Relaxed surfaces of K2TeSiO6 (R3)

Miller indices refer to the conventional cell with roughly a = 5.0 Å, c = 18.9 Å. A slab's termination, or an adsorbate's site, needn't be the most stable one. Unless it was free, the lattice is the bulk crystal's, which may come from another functional.

A (0001) slab (6 K, 18 O, 3 Si and 3 Te atoms), relaxed in r2SCAN+rVV10 with the first 12 atoms held:
30
Lattice="5.0403 0 0 -2.5201 4.365 0 0 0 32.9148" pbc="T T F"
K 0 0 13.01
K 0 2.91 13.842
O 1.452 0.216 15.401
O 4.127 1.149 15.401
O 1.981 3 15.401
Te 2.52 1.455 16.428
Si 0 0 16.491
O 3.578 0.242 17.518
O 0.941 1.145 17.518
O 3.042 2.977 17.518
K 0 2.91 19.072
K 2.52 1.455 19.905
K 0 0 7.891
O 1.995 0.083 9.33
O 3.97 1.686 9.33
O 1.595 2.596 9.33
Si 2.52 1.455 10.405
Te 0 2.91 10.372
O 3.047 0.071 11.45
O 1.058 1.691 11.45
O 3.455 2.603 11.45
O -0.539 1.54 21.467
O 1.456 3.128 21.467
O -0.917 4.062 21.467
Te 0 0 22.509
Si 0 2.91 22.541
O 0.519 1.53 23.579
O -1.455 3.15 23.579
O 0.936 4.05 23.579
K 2.52 1.455 25.012

A (2-1-13) slab (10 K, 30 O, 5 Si and 5 Te atoms), relaxed in r2SCAN+rVV10 with the first 16 atoms held:
50
Lattice="6.7245 0 0 1.8889 8.5232 0 0 0 26.876" pbc="T T F"
O 5.01 3.678 11.573
O 4.305 0.288 11.681
K 0.962 2.767 12.115
K 7.566 5.775 12.434
O 3.495 4.965 12.857
O 4.295 8.303 13
O 3.091 2.204 13.346
Si 3.98 0.608 13.425
Te 4.553 3.462 13.449
O 5.401 1.715 13.512
O 6.899 7.73 13.9
O 6.194 4.341 14.008
K 2.851 6.82 14.442
K 0.842 1.304 14.761
O 3.495 0.494 15.184
O 4.295 3.832 15.327
K 4.067 6.672 7.38
O 1.953 5.074 7.76
O 0.88 0.279 8.03
O 3.23 2.108 8.49
Si 1.876 1.061 8.972
Te 2.52 3.837 8.954
O 1.013 2.703 9.096
K 7.721 7.184 9.217
O 4.242 4.646 9.33
O 5.045 8.238 9.274
K 5.451 1.836 9.737
O 1.564 0.867 10.644
O 2.383 4.294 10.777
O 3.116 6.661 10.929
Si 4.004 5.078 11.111
Te 4.593 7.903 11.133
O 5.418 6.152 11.168
Si 5.837 4.682 15.735
O 4.951 6.243 15.713
Te 6.412 7.505 15.779
O 7.266 5.772 15.912
O 6.956 3.314 16.094
O 8.126 8.316 16.248
K 3.146 2.318 17.003
O 5.381 4.401 17.539
O 6.222 8.021 17.633
O 0.794 1.294 17.719
K 2.61 5.59 17.759
Si 6.043 0.163 17.915
Te 6.623 2.983 17.915
O 5.257 1.699 18.382
O 1.118 3.728 19.016
O 1.845 7.71 18.972
K 4.266 8.448 19.431

A (01-12) slab (6 K, 18 O, 3 Si and 3 Te atoms), relaxed in r2SCAN+rVV10 with the first 10 atoms held:
30
Lattice="5.0403 0 0 0 6.7245 0 0 0 26.4295" pbc="T T F"
O 3.042 2.416 11.715
K 0 3.788 12.449
O 4.127 6.441 12.447
Te 2.52 0.775 12.616
O 1.452 6.037 13.289
O 0.941 1.623 13.367
Si 0 0.202 13.955
K 2.52 3.909 14.121
O 3.578 1.232 14.181
O 4.502 5.353 14.714
O 0.235 4.13 7.599
K 2.548 5.68 7.947
O 1.589 1.704 8.462
Te 0.025 2.765 8.803
O 3.96 1.253 9.195
O 3.431 3.564 9.491
Si 2.522 2.108 10.048
K 5.02 5.872 10.207
O 1.072 3.174 10.306
O 2.026 0.543 10.7
O 0.577 0.521 15.591
O 1.637 4.552 16.36
Te 0.025 5.659 16.541
K 2.293 1.947 17.03
O 4.057 4.149 17.132
O 3.481 6.456 17.349
Si 2.534 5.079 17.739
O 1.072 6.126 18.072
O 2.476 4.239 19.098
K 5.011 4.168 19.731

A (10-17) slab (10 K, 30 O, 5 Si and 5 Te atoms), relaxed in r2SCAN+rVV10 with the first 20 atoms held:
50
Lattice="5.0403 0 0 -2.5201 11.8527 0 0 0 26.7902" pbc="T T F"
O 3.042 4.511 11.314
Si 2.52 2.794 11.486
O 1.607 1.249 11.835
K 2.52 9.115 12.245
O 3.972 2.051 12.312
O 0.941 6.085 12.251
K 0 10.791 12.274
O 3.578 6.862 12.713
Te 2.52 5.262 13.029
O 1.981 3.41 13.121
O 0.521 8.262 13.547
Si 0 6.545 13.719
O -0.913 5 14.068
K 2.52 1.013 14.478
K 0 2.689 14.507
O 1.452 5.801 14.545
O -1.579 9.836 14.484
O 1.058 10.612 14.946
Te 0 9.013 15.261
O -0.539 7.16 15.354
K 2.498 7.789 7.603
O -0.03 8.247 7.684
O -1.649 10.468 7.735
K 2.446 1.812 7.85
O 1.035 11.365 8.137
Te -0.024 9.87 8.558
O 0.563 0.779 9.064
Si 2.5 11.013 9.242
O 1.603 9.445 9.481
O 3.455 2.316 10.006
O -1.091 10.174 10.061
K -0.031 5.466 10.171
O 1.068 3.127 10.444
Te 0.004 1.573 10.804
O 1.94 11.55 10.81
O 0.525 0.136 15.747
Si 2.524 10.254 15.97
O 1.623 8.729 16.282
O 3.459 1.778 16.621
K 2.573 6.135 16.733
O -1.047 9.582 16.778
O 1.018 2.512 17.012
Te 0.004 0.926 17.432
O 1.997 10.931 17.582
Si 2.531 2.178 18.009
O 1.608 0.801 18.545
O 2.589 3.637 18.677
O 3.996 1.476 18.927
K -0.021 10.34 18.941
K 0.056 3.841 19.305

A (02-27) slab (14 K, 42 O, 7 Si and 7 Te atoms), relaxed in r2SCAN+rVV10 with the first 24 atoms held:
70
Lattice="5.0403 0 0 2.5201 15.8348 0 0 0 27.6811" pbc="T T F"
O 3.972 13.706 11.875
K 5.04 2.415 12.174
K 5.04 11.438 12.152
O 0.941 0.09 12.525
Si 2.52 14.402 12.742
O 4.127 4.985 12.832
O 3.042 7.782 12.793
O 7.022 12.689 13.086
O 6.098 15.344 13.217
Te 2.52 5.969 13.258
O 1.452 4.385 13.546
K 2.52 2.117 13.823
K 5.04 8.929 13.845
O 5.981 6.604 14.196
Si 5.04 5.081 14.413
O 4.127 11.499 14.503
O 3.042 14.295 14.465
O 4.502 3.368 14.757
O 3.578 6.023 14.888
Te 2.52 12.482 14.93
O 6.492 10.899 15.217
K 2.52 8.63 15.494
K 5.04 15.443 15.516
O 5.981 13.117 15.867
O 5.236 4.013 7.613
O 1.523 1.445 7.864
K 2.552 5.386 8.258
O 3.904 0.862 8.438
Te 5.023 2.405 8.457
K 2.506 14.535 8.604
O 5.288 10.448 9.23
O 3.393 3.01 9.312
Si 2.481 1.424 9.442
O 1.607 7.886 9.453
O 4.482 15.565 9.727
O 1.054 2.411 10.004
O 3.974 7.268 10.041
Te 5.084 8.821 10.043
K 2.492 11.758 10.406
K 5.03 5.009 10.529
O 3.46 9.413 10.93
O 3.065 1.273 11.106
Si 2.537 7.885 11.101
O 6.646 14.323 11.098
O 2.04 6.216 11.341
O 6.131 8.862 11.6
Te 5.041 15.293 11.602
O 5.623 4.976 16.07
Si 5.037 11.616 16.091
O 1.639 2.159 16.158
O 4.491 9.92 16.399
O 3.569 12.522 16.549
Te 5.07 3.204 16.601
O 4.058 1.592 16.794
Si 2.547 2.329 17.625
O 3.486 3.772 17.576
K 2.287 5.998 17.825
O 1.58 8.69 17.803
O 5.554 11.506 17.786
O 1.079 3.289 18.191
Te 5.008 9.712 18.252
O 3.992 8.113 18.433
O 2.509 1.246 18.795
K 2.502 12.625 18.834
O 3.411 10.295 19.229
Si 2.467 8.857 19.276
K 5.036 1.184 19.423
O 6.04 9.761 19.86
O 2.432 7.7 20.377
K 4.961 7.501 20.987

A (10-11) slab (6 K, 18 O, 3 Si and 3 Te atoms), relaxed in r2SCAN+rVV10 with the first 10 atoms held:
30
Lattice="5.0403 0 0 -2.5201 6.2345 0 0 0 27.821" pbc="T T F"
O 1.981 2.533 12.024
K 0 1.038 12.475
Te 2.52 3.892 13.287
O 0.941 5.024 13.333
O -0.913 2.965 13.824
O -1.462 5.234 14.212
O 1.452 3.182 14.731
Si 0 4.293 14.687
K 0 0.908 15.499
O 0.521 5.615 15.797
O -0.184 1.84 7.578
K 2.361 0.367 7.719
O -1.577 3.915 9.019
Te -0.024 2.783 9.139
O 1.621 1.888 9.642
O 1.071 4.2 9.817
O 3.952 2.093 10.521
Si 2.513 3.25 10.461
K 0.008 6.064 11.214
O 3.013 4.581 11.481
O -0.573 3.561 16.208
K 2.597 2.04 17.157
Te -0.053 4.893 17.519
O -1.643 6.054 17.588
O 1.536 3.977 18.106
O 3.485 0.011 18.426
Si 2.469 5.244 18.818
O -1.107 4.118 18.886
O 2.491 5.62 20.363
K -0.038 5.825 20.938

A (01-18) slab (12 K, 36 O, 6 Si and 6 Te atoms), relaxed in r2SCAN+rVV10 with the first 26 atoms held:
60
Lattice="5.0403 0 0 0 13.1241 0 0 0 28.2639" pbc="T T F"
K 0 8.352 11.813
O 0.941 3.103 11.855
O 1.607 11.382 11.992
O 3.578 2.302 12.272
K 0 5.387 12.419
O 3.972 10.554 12.423
Te 0 12.127 12.762
O 0.521 0.857 13.025
O 1.981 9.151 13.154
Si 2.52 10.866 13.49
K 2.52 4.48 13.829
O 3.461 12.356 13.871
O 4.127 7.51 14.009
O 1.058 11.555 14.288
K 2.52 1.515 14.435
O 1.452 6.683 14.44
Te 2.52 8.256 14.778
O 3.042 10.109 15.041
O 4.502 5.28 15.17
Si 0 6.995 15.506
K 0 0.609 15.845
O 0.941 8.485 15.888
O 1.607 3.639 16.025
O 3.578 7.684 16.305
O 3.972 2.811 16.456
K 0 10.768 16.451
K 0.006 3.025 7.82
O 1.637 6.102 8.025
O 4.01 5.27 8.345
O 0.259 8.531 8.758
Te 0.069 6.718 8.918
O 2.001 3.816 9.113
Si 2.559 5.465 9.475
K 2.529 12.401 9.809
O 4.103 2.127 9.959
O 3.484 6.94 9.951
O 1.429 1.34 10.367
O 1.127 6.178 10.375
K 2.488 9.27 10.355
Te 2.521 2.871 10.758
O 3.103 4.707 10.984
O 4.518 13.022 11.123
Si 5.035 1.599 11.471
Te 5.032 4.398 16.818
O 0.536 6.239 17.041
O 1.979 1.43 17.167
Si 2.511 3.143 17.502
O 3.426 4.644 17.868
O 4.131 12.874 18.016
O 1.038 3.794 18.323
K 2.503 6.949 18.393
O 1.501 12.114 18.393
Te 2.519 0.555 18.801
O 3.041 2.403 19.037
Si 5.029 12.483 19.445
O 0.934 0.713 19.941
O 5.001 11.04 20.129
O 3.562 0.033 20.316
K 5.015 2.942 20.457
K 2.485 10.755 20.646

A (11-26) slab (12 K, 36 O, 6 Si and 6 Te atoms), relaxed in r2SCAN+rVV10 with the first 22 atoms held:
60
Lattice="8.4038 0 0 -3.023 8.1899 0 0 0 27.4176" pbc="T T F"
O -0.774 2.721 11.656
O 0.109 7.723 11.886
O 0.734 5.254 12.209
O 1.863 1.98 12.299
K 3.031 4.221 12.479
Te -0.891 4.324 12.727
Si 0.162 1.611 12.767
K 4.639 1.712 13.011
O 6.983 0.796 13.186
O 5.702 3.981 13.306
O 4.606 6.258 13.594
O 0.109 3.07 13.824
O 0.734 0.601 14.147
O -1.16 5.518 14.236
K 0.008 7.758 14.417
Si 5.543 5.148 14.705
Te 4.49 7.861 14.665
K 1.616 5.249 14.949
O 3.96 4.333 15.124
O 2.679 7.518 15.244
O 4.606 1.605 15.531
O 5.49 6.607 15.762
K 3.911 4.38 6.285
O 2.749 6.387 7.681
O 1.908 3.769 7.802
O 4.187 2.486 7.871
K 5.351 0.481 8.835
Te 1.925 5.302 8.902
Si 3.051 2.708 8.967
K -0.831 2.813 9.142
O 1.597 1.865 9.286
O 0.159 5.078 9.468
O -0.7 7.413 9.691
O 3.188 4.221 9.84
O 3.725 1.782 10.333
O 1.835 6.581 10.325
Te 2.122 0.768 10.813
Si 0.076 6.291 10.87
K 4.615 6.459 10.991
O 0.32 0.455 11.348
O -1.453 5.506 11.304
O 6.119 4.139 16.093
O 7.22 0.892 16.153
K -0.011 3.033 16.456
Si 5.561 0.545 16.593
Te 4.52 3.192 16.587
O 2.659 2.924 17.074
O 0.964 7.848 17.078
O 1.493 5.106 17.531
O 5.406 1.912 17.727
O 3.196 7.709 17.987
O 4.218 4.344 18.148
K 5.539 6.421 18.265
K 2.065 0.875 18.463
Si 2.575 4.073 18.465
Te 1.654 6.75 18.476
O 1.854 3.132 19.524
O 2.65 5.598 19.611
O 0.219 6.95 19.605
K 0.699 4.674 21.06

A (01-15) slab (8 K, 24 O, 4 Si and 4 Te atoms), relaxed in r2SCAN+rVV10 with the first 18 atoms held:
40
Lattice="5.0403 0 0 2.5201 9.4698 0 0 0 26.1497" pbc="T T F"
O 5.562 3.759 11.03
K 2.52 7.47 11.044
O 3.972 0.282 11.172
Te 5.04 1.892 11.168
Si 2.52 0.814 12.148
O 3.461 2.351 12.203
O 4.502 8.537 12.184
K 2.52 4.702 12.268
O 1.058 1.657 12.781
O 6.647 7.116 13.369
O 3.042 0.405 13.824
K 5.04 4.117 13.838
O 3.972 6.399 13.966
Te 5.04 8.008 13.962
Si 2.52 6.931 14.942
O 1.981 5.184 14.979
O 3.461 8.468 14.997
K 5.04 1.349 15.062
O 4.067 4.479 7.829
K 2.531 1.633 8.079
O 2.725 7.047 8.052
O 1.403 3.788 8.302
Te 2.52 5.306 8.574
O 4.491 2.478 9.37
Si 5.015 4.183 9.395
K 4.994 8.114 9.393
O 5.938 5.734 9.544
O 3.586 5.062 10.104
O 1.608 1.029 10.508
O 6.09 7.736 15.561
O 4.131 3.736 16.152
O 3.054 6.531 16.586
O 1.502 3.07 16.686
Te 2.518 4.683 16.765
Si 5.028 3.656 17.635
O 5.964 5.094 17.82
K 5.028 7.449 17.833
O 3.558 4.487 18.349
O 5.004 2.39 18.607
K 2.487 2.219 19.216
